Relaxed structures from a DFT study of interstitial H near the interface of amorphous Al2O3 on β-Ga2O3(-201)

They can include metastable forms and reference structures, such as a clean host or a free molecule. Learned potentials proposed many of the starting structures, and made any amorphous part.

A periodic cell (Al48Ga60HO162, charge +1), relaxed in r2SCAN:
271
Lattice="10.5862 0 0 0.3246 10.5813 0 0 0 25.3893" pbc="T T T"
Ga 5.966 8.668 0.134
Al 0.458 9.928 0.052
Ga 3.674 6.653 0.248
Ga 7.822 0.136 0.441
Ga 9.864 2.245 0.364
Ga 1.686 4.22 0.496
O 3.38 4.845 0.823
O 5.449 6.93 0.78
O 7.604 9.06 1.033
O 0.976 2.649 1.093
O 0.393 5.504 1.073
O 4.754 9.95 1.108
O 9.582 0.462 1.187
O 6.202 4.01 1.155
O 8.385 6.13 1.167
O 6.64 1.429 1.263
O 3.873 1.904 1.255
O 2.603 7.694 1.293
O 10.488 8.486 1.315
O 1.843 10.426 1.327
O 8.809 3.383 1.413
Ga 6.458 5.876 2.031
Ga 4.34 3.753 2.1
Ga 8.689 8.016 2.195
Ga 3.207 9.272 2.186
Ga 2.072 1.592 2.252
Ga 1.037 7.187 2.264
Ga 5.061 0.789 2.44
Ga 7.267 2.894 2.487
Ga 9.378 4.944 2.488
Ga 10.839 10.108 2.648
O 4.937 5.305 3.127
O 2.754 3.212 3.16
O 7.119 7.354 3.158
O 3.314 0.378 3.311
O 5.502 2.523 3.34
O 9.895 6.712 3.264
O 7.661 4.635 3.359
O 2.075 6.023 3.426
O 4.291 8.179 3.417
O 1.489 8.829 3.417
O 0.624 1.073 3.499
O 9.254 9.441 3.458
O 6.458 10.246 3.507
O 8.325 1.758 3.596
O 10.522 3.923 3.568
Ga 3.785 6.49 3.966
Ga 5.988 8.528 4.024
Ga 1.657 4.356 4.082
Ga 7.792 0.096 4.164
Ga 10.005 2.263 4.158
Ga 9.755 6.884 5.14
Ga 3.196 0.521 5.171
Ga 5.381 2.649 5.203
Ga 7.56 4.771 5.213
Ga 1.384 8.954 5.261
O 4.901 0.957 5.718
O 9.268 5.206 5.726
O 0.854 7.276 5.741
O 7.08 3.082 5.75
O 3.072 9.429 5.755
O 4.223 3.845 5.937
O 1.494 4.489 5.94
O 6.409 5.967 5.941
O 3.668 6.606 5.868
O 8.609 8.06 5.947
O 5.865 8.711 5.902
O 7.689 0.261 6.001
O 2.063 1.721 5.964
O 9.872 2.393 6.002
O 10.794 10.171 5.98
Ga 4.856 5.384 6.943
Ga 4.104 8.352 6.946
Ga 0.506 1.138 6.987
Ga 8.11 2.03 7.017
Ga 2.682 3.255 6.977
Ga 10.291 4.146 6.99
Ga 1.903 6.234 6.96
Ga 7.056 7.491 6.96
Ga 9.236 9.592 6.988
Ga 6.26 10.484 6.979
O 9.323 0.78 8.004
O 6.552 1.446 8.008
O 0.923 2.903 7.994
O 8.735 3.575 8.016
O 3.112 5.024 7.985
O 0.354 5.661 8.006
O 5.283 7.126 7.975
O 2.533 7.78 7.959
O 7.465 9.231 7.992
O 4.721 9.892 7.983
O 1.546 0.069 8.216
O 3.728 2.194 8.207
O 5.895 4.325 8.208
O 8.088 6.428 8.213
O 10.275 8.528 8.218
Ga 3.245 0.509 8.759
Ga 5.409 2.65 8.786
Ga 7.579 4.766 8.8
Ga 9.782 6.853 8.787
Ga 1.388 8.964 8.768
Ga 5.179 7.26 9.839
Ga 9.205 0.917 9.857
Ga 0.796 3.05 9.85
Ga 2.989 5.157 9.851
Ga 7.357 9.369 9.851
O 0.313 1.366 10.414
O 2.495 3.477 10.407
O 4.678 5.595 10.437
O 6.867 7.693 10.427
O 9.046 9.817 10.421
O 5.87 -0.001 10.602
O 3.127 0.647 10.621
O 8.047 2.119 10.626
O 5.301 2.78 10.649
O 10.218 4.248 10.616
O 1.834 6.347 10.65
O 4.013 8.451 10.606
O 1.263 9.1 10.628
O 7.474 4.901 10.668
O 9.672 7 10.652
Ga 1.365 0.287 11.621
Ga 6.489 1.535 11.631
Ga 8.675 3.665 11.643
Ga 2.462 7.883 11.643
Ga 4.65 9.992 11.61
Ga 3.54 2.416 11.652
Ga 5.708 4.535 11.7
Ga 0.264 5.772 11.662
Ga 7.897 6.639 11.701
Ga 10.094 8.742 11.656
O 1.999 1.811 12.648
O 10.724 10.288 12.637
O 4.739 1.178 12.705
O 6.939 3.302 12.725
O 4.139 3.958 12.665
O 6.335 6.07 12.714
O 8.54 8.179 12.667
O 2.887 9.62 12.662
O 7.523 0.461 12.835
O 9.72 2.597 12.832
O 1.295 4.69 12.841
O 9.126 5.428 12.756
O 0.696 7.542 12.769
O 5.687 8.928 12.83
O 3.465 6.863 12.934
Ga 9.227 0.911 13.322
Ga 0.833 3.01 13.381
Ga 2.969 5.164 13.418
Ga 5.164 7.285 13.444
Ga 7.376 9.361 13.399
Al 2.811 9.738 14.427
Al 4.675 1.214 14.501
Al 6.903 3.38 14.516
Al 9.148 5.513 14.57
Al 0.575 7.65 14.573
O 4.467 10.158 14.944
O 6.301 1.763 14.989
O 8.556 3.897 15.056
O 0.195 5.987 15.107
O 2.175 8.242 15.149
O 1.332 0.247 15.182
O 9.11 0.986 15.167
O 0.751 2.927 15.218
O 5.668 4.517 15.203
O 2.884 5.055 15.228
O 7.28 9.502 15.249
O 8.021 6.689 15.307
O 5.338 7.385 15.3
O 3.533 2.294 15.378
O 10.004 8.76 15.384
Al 6.432 6.072 15.878
Al 1.859 1.733 16.034
Al 7.332 0.69 16.085
Al 4.067 3.904 16.052
Al 5.58 9.065 16.146
Al 10.528 10.362 16.137
Al 9.657 2.754 16.185
Al 1.365 5.172 16.413
Al 8.47 8.296 16.397
Al 2.347 8.312 16.947
O 7.994 2.291 17.005
O 5.662 0.137 17.07
O 0.128 1.381 17.124
O 10.499 4.184 17.188
O 8.749 10.21 17.214
O 1.52 6.784 17.345
O 6.755 8.098 17.335
O 3.946 9.074 17.256
O 2.686 4.195 17.383
O 6.896 5.268 17.372
O 1.038 9.447 17.455
O 2.612 1.088 17.648
O 5.112 3.476 17.698
O 9.307 7.204 17.701
Al 4.114 0.14 17.909
Al 7.004 3.415 18.041
Al 1.04 0.4 18.301
Al 8.167 5.982 18.337
Al 3.834 4.175 18.673
Al 0.332 7.428 18.681
Al 7.871 0.471 18.78
Al 10.182 4.143 18.911
O 8.434 4.294 18.96
O 6.78 1.888 19.14
Al 6.612 8.285 19.104
H 2.908 2.163 19.238
O 10.704 5.762 19.569
O 2.096 7.913 19.638
O 4.412 0.512 19.685
O 4.125 5.55 19.694
O 7.441 6.811 19.719
O 4.901 8.374 19.705
O 7.548 9.63 19.706
O 3.16 2.922 19.819
O 9.184 0.634 19.878
O 0.346 2.898 19.903
O 10.304 8.577 19.93
O 1.195 0.191 19.975
Al 3.597 7.198 20.134
Al 5.497 1.931 20.306
Al 4.421 9.739 20.814
Al 10.507 1.251 20.922
Al 1.739 3.172 20.914
O 5.656 3.639 20.899
Al 1.232 9.097 20.877
Al 9.062 9.575 20.882
Al 0.274 5.893 21.322
Al 4.991 5.281 21.351
Al 7.955 6.481 21.39
O 1.615 4.731 21.73
O 9.212 5.233 21.831
O 4.083 6.856 21.809
O 2.93 9.441 21.78
O 8.642 8.002 21.925
O 10.614 10.229 21.934
O 5.488 1.421 22.002
O 1.551 1.855 21.986
O 0.9 7.374 22.023
O 6.385 6.186 22.076
O 5.564 9.293 22.073
O 9.469 2.188 22.24
O 8.165 10.509 22.322
O 4.244 4.369 22.747
Al 5.553 3.088 22.789
Al 5.477 7.625 22.838
Al 6.52 10.58 22.793
Al 8.863 3.719 22.898
Al 9.263 0.629 23.24
Al 2.629 4.773 23.224
O 7.149 3.667 23.453
Al 3.103 9.412 23.578
Al 1.728 1.722 23.717
Al 8.633 8.268 23.684
Al 0.981 7.384 23.763
O 6.918 7.951 23.983
O 3.051 0.535 24.11
O 2.036 3.415 24.179
O 2.208 6.161 24.233
O 9.87 7.021 24.243
O 4.275 8.164 24.191
O 1.529 8.963 24.28
O 0.225 1.023 24.372
O 5.239 2.396 24.424
O 9.714 4.136 24.403
O 9.416 9.708 24.411
O 6.198 10.476 24.526
O 8.243 1.655 24.68
Al 4.478 0.943 25.181
Al 6.799 2.858 25.155
Al 9.575 5.64 25.305

A periodic cell (Al48Ga60HO162, charge +1), relaxed in r2SCAN:
271
Lattice="10.5862 0 0 0.3246 10.5813 0 0 0 25.3893" pbc="T T T"
Al 0.467 9.946 0.036
Ga 5.977 8.685 0.13
Ga 3.688 6.655 0.248
Ga 7.823 0.155 0.428
Ga 9.874 2.263 0.356
Ga 1.691 4.231 0.465
O 3.383 4.851 0.817
O 5.455 6.946 0.785
O 7.617 9.079 1.026
O 0.984 2.664 1.079
O 0.407 5.519 1.074
O 4.768 9.962 1.093
O 9.594 0.474 1.167
O 3.882 1.914 1.243
O 6.2 4.027 1.169
O 8.39 6.141 1.171
O 6.652 1.447 1.259
O 2.606 7.704 1.278
O 10.493 8.498 1.303
O 1.851 10.435 1.31
O 8.801 3.398 1.399
Ga 6.457 5.888 2.035
Ga 4.343 3.764 2.098
Ga 2.079 1.603 2.237
Ga 8.692 8.029 2.192
Ga 3.214 9.281 2.173
Ga 1.042 7.195 2.258
Ga 5.065 0.798 2.43
Ga 7.268 2.905 2.494
Ga 9.377 4.954 2.494
Ga 10.843 10.117 2.633
O 4.935 5.316 3.13
O 2.758 3.218 3.157
O 7.12 7.368 3.155
O 3.316 0.385 3.3
O 5.503 2.528 3.339
O 9.897 6.723 3.262
O 7.663 4.643 3.365
O 2.077 6.033 3.424
O 4.291 8.189 3.41
O 1.49 8.837 3.408
O 9.258 9.454 3.449
O 0.628 1.081 3.485
O 6.46 10.256 3.501
O 8.332 1.765 3.591
O 10.524 3.927 3.562
Ga 3.784 6.501 3.969
Ga 5.987 8.539 4.022
Ga 1.659 4.363 4.077
Ga 7.794 0.104 4.161
Ga 10.011 2.267 4.157
Ga 9.752 6.889 5.14
Ga 3.191 0.526 5.162
Ga 5.375 2.653 5.203
Ga 7.557 4.775 5.219
Ga 1.379 8.96 5.254
O 4.895 0.96 5.713
O 7.076 3.083 5.748
O 9.266 5.21 5.723
O 0.851 7.281 5.738
O 3.068 9.434 5.748
O 4.218 3.849 5.938
O 1.49 4.493 5.937
O 6.403 5.971 5.943
O 3.664 6.612 5.869
O 8.602 8.064 5.945
O 5.859 8.716 5.9
O 7.684 0.265 5.998
O 2.057 1.723 5.961
O 9.869 2.396 6
O 10.788 10.174 5.977
Ga 4.849 5.388 6.946
Ga 4.096 8.357 6.946
Ga 0.501 1.14 6.988
Ga 8.103 2.032 7.017
Ga 2.676 3.258 6.976
Ga 10.287 4.149 6.99
Ga 1.897 6.238 6.961
Ga 7.049 7.495 6.961
Ga 9.23 9.594 6.988
Ga 6.252 10.488 6.977
O 9.314 0.781 8.004
O 6.543 1.449 8.007
O 0.916 2.905 7.994
O 8.728 3.578 8.015
O 3.103 5.027 7.987
O 0.346 5.665 8.006
O 5.275 7.129 7.976
O 2.524 7.785 7.958
O 7.456 9.234 7.99
O 4.713 9.896 7.981
O 1.538 0.07 8.216
O 3.72 2.196 8.206
O 5.889 4.326 8.209
O 8.081 6.429 8.213
O 10.266 8.528 8.218
Ga 3.236 0.511 8.761
Ga 5.4 2.651 8.788
Ga 7.572 4.767 8.803
Ga 9.774 6.853 8.792
Ga 1.379 8.966 8.771
Ga 5.166 7.257 9.842
Ga 9.19 0.915 9.858
Ga 0.782 3.049 9.852
Ga 2.975 5.155 9.854
Ga 7.341 9.366 9.851
O 0.298 1.364 10.412
O 2.483 3.474 10.408
O 4.665 5.591 10.437
O 6.855 7.69 10.427
O 9.03 9.814 10.418
O 3.113 0.645 10.623
O 8.031 2.118 10.628
O 10.207 4.245 10.625
O 3.997 8.444 10.609
O 1.248 9.096 10.631
O 6.177 10.576 10.603
O 5.286 2.779 10.652
O 7.463 4.9 10.672
O 1.819 6.344 10.653
O 9.658 6.994 10.659
Ga 1.346 0.283 11.621
Ga 6.471 1.532 11.632
Ga 8.658 3.663 11.648
Ga 2.449 7.875 11.649
Ga 4.633 9.987 11.613
Ga 3.523 2.414 11.658
Ga 5.69 4.534 11.705
Ga 0.252 5.769 11.673
Ga 7.883 6.635 11.709
Ga 10.077 8.74 11.658
O 1.98 1.808 12.648
O 10.699 10.289 12.633
O 4.724 1.174 12.708
O 6.921 3.301 12.732
O 4.122 3.957 12.672
O 6.318 6.068 12.713
O 8.522 8.177 12.669
O 2.867 9.615 12.66
O 7.5 0.457 12.834
O 9.698 2.596 12.836
O 9.109 5.417 12.775
O 0.677 7.536 12.772
O 5.664 8.92 12.834
O 1.287 4.69 12.853
O 3.449 6.854 12.949
Ga 9.203 0.911 13.325
Ga 0.812 3.01 13.378
Ga 2.959 5.155 13.449
Ga 7.353 9.357 13.398
Ga 5.149 7.275 13.459
Al 2.781 9.737 14.423
Al 4.66 1.212 14.505
Al 6.871 3.383 14.523
Al 9.131 5.491 14.593
Al 0.553 7.638 14.575
O 4.434 10.16 14.948
O 6.284 1.765 15.007
O 8.525 3.873 15.095
O 10.767 5.977 15.12
O 2.151 8.24 15.147
O 1.282 0.241 15.158
O 9.063 0.993 15.169
O 0.728 2.923 15.214
O 5.655 4.529 15.213
O 7.25 9.497 15.245
O 2.872 5.051 15.263
O 8.008 6.674 15.323
O 5.325 7.376 15.313
O 3.52 2.309 15.356
O 9.98 8.751 15.38
Al 6.422 6.069 15.916
Al 1.857 1.727 15.982
Al 7.296 0.663 16.092
Al 4.058 3.901 16.091
Al 10.469 10.356 16.133
Al 9.629 2.739 16.203
Al 5.556 9.054 16.156
Al 1.357 5.161 16.437
Al 8.456 8.288 16.405
Al 2.332 8.313 16.939
O 5.635 0.121 17.075
O 0.073 1.383 17.105
O 7.971 2.221 17.11
O 10.478 4.18 17.189
O 8.732 10.193 17.207
O 6.758 8.086 17.329
O 3.931 9.048 17.262
O 2.646 4.175 17.43
O 6.908 5.25 17.401
O 1.511 6.79 17.356
O 1.014 9.446 17.472
O 2.575 1.037 17.551
O 5.088 3.491 17.671
O 9.31 7.199 17.705
Al 4.075 0.136 17.907
Al 6.96 3.403 18.097
Al 1.025 0.436 18.22
Al 8.193 5.953 18.355
Al 3.807 4.105 18.72
Al 0.324 7.433 18.672
Al 7.837 0.587 18.766
Al 10.21 4.132 18.917
O 8.457 4.266 18.988
Al 6.67 8.302 19.094
O 6.623 1.908 19.195
O 10.706 5.768 19.571
O 4.284 0.434 19.687
O 4.186 5.546 19.66
O 7.501 6.833 19.722
O 2.117 7.896 19.678
O 4.962 8.334 19.692
O 7.589 9.674 19.683
O 9.251 0.706 19.795
O 1.276 0.227 19.942
O 0.453 2.909 19.889
O 10.335 8.61 19.929
O 3.461 2.94 20.013
Al 3.643 7.166 20.089
H 2.129 0.542 20.278
Al 5.213 2.07 20.296
Al 1.93 3.146 20.848
Al 4.476 9.663 20.808
Al 10.458 1.378 20.946
Al 9.071 9.626 20.857
O 5.808 3.713 20.981
Al 1.216 8.945 20.975
Al 5.04 5.3 21.344
Al 0.315 5.845 21.32
Al 7.991 6.519 21.395
O 1.661 4.706 21.705
O 9.241 5.261 21.849
O 4.109 6.881 21.786
O 2.931 9.457 21.765
O 1.574 1.835 21.931
O 8.662 8.055 21.931
O 10.629 10.279 21.882
O 5.385 1.467 21.984
O 0.898 7.359 22.038
O 6.421 6.235 22.079
O 5.602 9.301 22.085
O 9.473 2.24 22.244
O 7.841 0.016 22.278
Al 6.186 0.078 22.75
Al 5.603 3.135 22.78
O 4.29 4.419 22.77
Al 5.503 7.635 22.843
Al 8.873 3.768 22.918
Al 9.257 0.657 23.24
Al 2.66 4.773 23.205
O 7.184 3.715 23.507
Al 3.122 9.421 23.575
Al 1.744 1.725 23.68
Al 8.638 8.274 23.694
Al 0.988 7.375 23.79
O 6.932 7.949 24.003
O 3.065 0.544 24.096
O 2.056 3.41 24.151
O 2.211 6.151 24.227
O 4.284 8.17 24.182
O 0.239 1.034 24.343
O 9.874 7.029 24.251
O 1.534 8.971 24.256
O 5.273 2.418 24.417
O 9.757 4.15 24.413
O 9.424 9.725 24.382
O 6.219 10.499 24.5
O 8.262 1.668 24.67
Al 4.5 0.969 25.16
Al 6.818 2.888 25.169
Al 9.584 5.65 25.318

A periodic cell (Al48Ga60HO162, charge -1), relaxed in r2SCAN:
271
Lattice="10.5862 0 0 0.3246 10.5813 0 0 0 25.3893" pbc="T T T"
Al 0.464 9.897 0.024
Ga 5.953 8.665 0.13
Ga 3.666 6.624 0.189
Ga 9.882 2.24 0.337
Ga 1.679 4.23 0.357
Ga 7.838 0.116 0.468
O 3.361 4.83 0.82
O 5.434 6.919 0.792
O 0.983 2.678 1.078
O 0.383 5.498 1.074
O 7.583 9.055 1.065
O 4.742 9.917 1.124
O 9.6 0.448 1.198
O 3.862 1.883 1.238
O 6.191 3.99 1.179
O 8.372 6.108 1.172
O 6.641 1.4 1.3
O 2.607 7.653 1.284
O 10.482 8.463 1.324
O 1.846 10.399 1.313
O 8.808 3.354 1.426
Ga 6.446 5.862 2.02
Ga 4.324 3.743 2.084
Ga 2.07 1.589 2.213
Ga 1.034 7.146 2.23
Ga 8.686 7.995 2.191
Ga 3.204 9.243 2.166
Ga 5.059 0.765 2.417
Ga 7.262 2.875 2.498
Ga 9.382 4.916 2.474
Ga 10.845 10.085 2.63
O 4.931 5.286 3.135
O 2.766 3.181 3.179
O 7.116 7.332 3.169
O 3.311 0.367 3.301
O 5.494 2.505 3.344
O 9.889 6.69 3.264
O 7.665 4.615 3.367
O 2.065 6.01 3.437
O 4.282 8.167 3.429
O 1.493 8.809 3.41
O 0.632 1.057 3.487
O 9.258 9.422 3.465
O 6.448 10.235 3.525
O 8.323 1.742 3.615
O 10.519 3.909 3.581
Ga 3.778 6.474 3.957
Ga 5.983 8.512 4.018
Ga 10.011 2.24 4.15
Ga 1.66 4.333 4.069
Ga 7.792 0.076 4.161
Ga 9.758 6.876 5.131
Ga 3.195 0.519 5.151
Ga 5.378 2.641 5.197
Ga 7.564 4.762 5.211
Ga 1.388 8.948 5.248
O 4.895 0.953 5.726
O 9.269 5.203 5.734
O 0.853 7.274 5.745
O 7.077 3.076 5.757
O 3.072 9.43 5.756
O 4.23 3.84 5.945
O 1.499 4.482 5.937
O 6.416 5.959 5.949
O 3.671 6.599 5.868
O 5.868 8.702 5.903
O 7.693 0.251 6.002
O 2.067 1.714 5.967
O 9.878 2.383 5.999
O 8.616 8.051 5.953
O 10.8 10.163 5.982
Ga 4.86 5.38 6.948
Ga 4.108 8.349 6.941
Ga 0.511 1.132 6.99
Ga 8.115 2.023 7.014
Ga 2.687 3.251 6.979
Ga 10.3 4.14 6.985
Ga 1.91 6.23 6.955
Ga 7.062 7.486 6.964
Ga 9.242 9.586 6.992
Ga 6.263 10.479 6.976
O 9.328 0.776 8.007
O 6.556 1.442 8.007
O 0.929 2.901 7.995
O 8.742 3.57 8.013
O 3.117 5.026 7.988
O 0.361 5.657 8.006
O 5.289 7.125 7.976
O 2.538 7.777 7.958
O 7.47 9.229 7.993
O 4.726 9.887 7.984
O 1.556 0.061 8.214
O 3.737 2.189 8.205
O 5.906 4.319 8.208
O 8.099 6.422 8.215
O 10.286 8.521 8.218
Ga 3.252 0.506 8.763
Ga 5.417 2.646 8.792
Ga 7.59 4.76 8.806
Ga 9.793 6.848 8.795
Ga 1.397 8.959 8.778
Ga 5.186 7.272 9.844
Ga 9.213 0.923 9.867
Ga 0.804 3.059 9.856
Ga 2.993 5.174 9.859
Ga 7.364 9.38 9.857
O 0.328 1.368 10.397
O 2.51 3.485 10.39
O 4.69 5.602 10.423
O 6.881 7.697 10.414
O 9.059 9.816 10.408
O 5.88 0.015 10.598
O 3.138 0.654 10.619
O 8.053 2.132 10.619
O 10.23 4.257 10.623
O 4.021 8.462 10.609
O 1.272 9.106 10.633
O 5.313 2.789 10.65
O 7.488 4.907 10.668
O 1.838 6.367 10.651
O 9.685 7.007 10.658
Ga 1.371 0.301 11.634
Ga 6.504 1.546 11.649
Ga 4.66 10.009 11.621
Ga 3.551 2.436 11.656
Ga 8.684 3.671 11.659
Ga 5.717 4.548 11.705
Ga 0.275 5.789 11.685
Ga 7.909 6.65 11.707
Ga 2.468 7.897 11.666
Ga 10.103 8.754 11.672
O 1.999 1.843 12.616
O 4.139 3.988 12.646
O 10.719 10.309 12.615
O 4.754 1.195 12.7
O 6.95 3.315 12.729
O 6.339 6.092 12.689
O 8.544 8.194 12.659
O 2.9 9.633 12.665
O 7.551 0.465 12.829
O 9.733 2.59 12.825
O 1.321 4.705 12.834
O 9.139 5.436 12.761
O 0.704 7.564 12.797
O 5.711 8.94 12.814
O 3.48 6.868 12.932
Ga 9.248 0.914 13.379
Ga 0.837 3.032 13.384
Ga 5.175 7.304 13.443
Ga 7.391 9.375 13.422
Ga 2.983 5.176 13.461
Al 2.818 9.764 14.443
Al 4.692 1.244 14.509
Al 6.914 3.399 14.535
Al 9.162 5.527 14.59
Al 0.593 7.679 14.632
O 4.484 10.183 14.93
O 6.324 1.775 14.984
O 1.307 0.306 15.066
O 8.574 3.906 15.054
O 0.208 6.001 15.115
O 9.11 0.997 15.205
O 0.769 2.986 15.208
O 5.68 4.556 15.164
O 2.193 8.28 15.181
O 3.547 2.38 15.281
O 2.896 5.103 15.264
O 8.031 6.712 15.284
O 5.357 7.408 15.279
O 7.301 9.51 15.257
O 10.028 8.795 15.442
Al 1.891 1.745 15.947
Al 6.446 6.098 15.867
Al 7.346 0.71 16.124
Al 4.077 3.942 16.086
Al 9.673 2.775 16.221
Al 5.59 9.069 16.16
Al 10.565 10.4 16.245
Al 8.481 8.335 16.439
Al 1.368 5.194 16.472
O 7.979 2.312 17.029
Al 2.347 8.387 17.012
O 5.701 0.142 17.059
O 0.161 1.45 17.093
O 10.48 4.198 17.22
O 6.891 5.292 17.345
O 1.482 6.843 17.34
O 6.759 8.099 17.336
O 4.01 9.039 17.259
O 8.733 10.236 17.268
O 2.734 1.006 17.374
O 2.688 4.241 17.43
O 1.138 9.612 17.473
O 5.103 3.524 17.63
O 9.294 7.203 17.694
Al 4.152 0.141 17.902
Al 6.955 3.413 18.059
Al 8.156 5.977 18.329
Al 1.229 0.698 18.354
Al 3.842 4.114 18.731
Al 0.302 7.397 18.712
Al 7.734 0.495 18.851
Al 10.108 4.11 18.948
O 8.368 4.293 18.948
H 1.752 2.246 18.979
O 6.6 1.912 19.141
Al 6.577 8.244 19.114
O 10.641 5.747 19.544
O 2.077 7.887 19.627
O 4.341 0.436 19.666
O 4.227 5.569 19.651
O 7.445 6.794 19.719
O 4.885 8.322 19.727
O 7.476 9.601 19.732
O 10.254 8.563 19.92
O 1.04 0.147 19.96
O 9.021 0.653 19.983
O 3.622 3 20.084
Al 3.579 7.147 20.131
O 10.653 3.002 20.154
Al 5.237 2.084 20.308
Al 1.864 2.9 20.558
Al 1.182 9.117 20.812
Al 4.372 9.7 20.789
Al 10.406 1.282 20.946
Al 9.013 9.562 20.884
O 5.907 3.716 21.03
Al 5.037 5.266 21.343
Al 0.326 5.695 21.285
Al 7.978 6.449 21.384
O 1.705 4.575 21.554
O 4.063 6.825 21.813
O 2.867 9.399 21.753
O 1.532 1.788 21.883
O 9.213 5.184 21.854
O 8.623 7.984 21.921
O 5.416 1.461 21.994
O 0.87 7.211 21.989
O 10.549 10.189 21.955
O 6.398 6.231 22.082
O 5.474 9.301 22.108
O 9.411 2.132 22.338
O 8.1 10.44 22.399
Al 6.114 0.033 22.774
Al 5.62 3.127 22.791
O 4.311 4.396 22.791
Al 5.456 7.611 22.826
Al 8.869 3.701 22.918
Al 2.628 4.68 23.072
Al 9.225 0.575 23.258
Al 3.071 9.359 23.538
Al 1.705 1.674 23.597
O 7.189 3.69 23.562
Al 0.946 7.296 23.708
Al 8.595 8.281 23.659
O 6.888 7.95 24.001
O 3.022 0.487 24.078
O 2.05 3.346 24.101
O 2.143 6.027 24.198
O 9.829 7.014 24.244
O 4.227 8.101 24.194
O 1.502 8.88 24.257
O 0.234 0.981 24.367
O 5.257 2.386 24.429
O 9.758 4.107 24.431
O 9.401 9.682 24.451
O 6.14 10.463 24.525
O 8.234 1.623 24.726
Al 4.44 0.947 25.133
Al 6.804 2.838 25.176
Al 9.563 5.634 25.298
